Relaxed point defects in CuFeS2 (I-42d)

Each is one defect in a periodic cell, named by the atoms that it adds and removes. Nearby atoms may have rearranged, and its site needn't be the most stable one. Unless it was free, the lattice is the bulk crystal's, which may come from another functional.

One Cu vacancy (Cu15Fe16S32), relaxed in r2SCAN:
63
Lattice="-10.525 0 0 5.2625 5.2625 10.3982 0 21.05 20.7963" pbc="T T T"
Cu -5.258 2.632 2.601
Cu -7.886 2.64 5.2
Fe -5.262 5.262 5.21
Fe 0 5.262 5.199
S -6.549 3.946 6.513
S -1.293 3.952 6.501
S -9.232 6.573 6.501
S -3.976 6.579 6.513
Cu -2.659 5.241 7.828
Cu -7.866 5.284 7.828
Fe -5.283 7.885 7.826
S -6.579 6.632 9.106
S -1.318 6.605 9.093
S -9.214 9.187 9.094
S -3.943 9.185 9.105
Cu 0 5.262 10.391
Fe -7.879 7.885 10.38
Fe -2.64 7.879 10.417
Cu -5.262 10.525 10.405
Cu 0 10.525 10.398
S -3.892 6.579 11.69
S 1.34 6.582 11.691
S -6.605 9.207 11.703
S -1.338 9.214 11.702
S -9.187 11.836 11.702
S -3.92 11.843 11.703
Cu -5.241 7.866 12.968
Fe -2.631 10.526 13.002
Fe 2.631 10.524 13.002
Cu -0.005 13.155 12.999
S -3.952 9.232 14.296
S 1.317 9.234 14.307
S -6.573 11.818 14.296
S -1.317 11.816 14.307
Cu 2.623 13.147 15.598
Cu -2.64 13.164 15.597
Fe 0 15.787 15.597
S -6.553 14.471 16.888
S -1.291 14.474 16.897
S -9.234 17.101 16.897
Fe -5.264 13.156 18.192
Cu -2.632 15.792 18.195
Cu 2.632 15.783 18.195
Fe -10.505 18.428 18.224
S -6.573 17.126 19.492
S -1.319 17.127 19.503
S -9.208 19.68 19.504
S -3.945 19.708 19.491
Fe -7.908 18.427 20.778
Fe -2.623 18.433 20.815
S -6.602 19.731 22.089
S -1.37 19.733 22.089
Cu -0.022 18.446 23.367
Fe -2.622 21.03 23.369
Fe -7.903 21.07 23.369
S -3.949 19.759 24.696
S 1.316 19.764 24.681
S -6.576 22.341 24.696
S -1.316 22.336 24.681
Fe 0 21.05 25.984
Cu -2.622 23.673 25.995
S 1.291 22.367 27.286
Fe 0.001 23.681 28.591
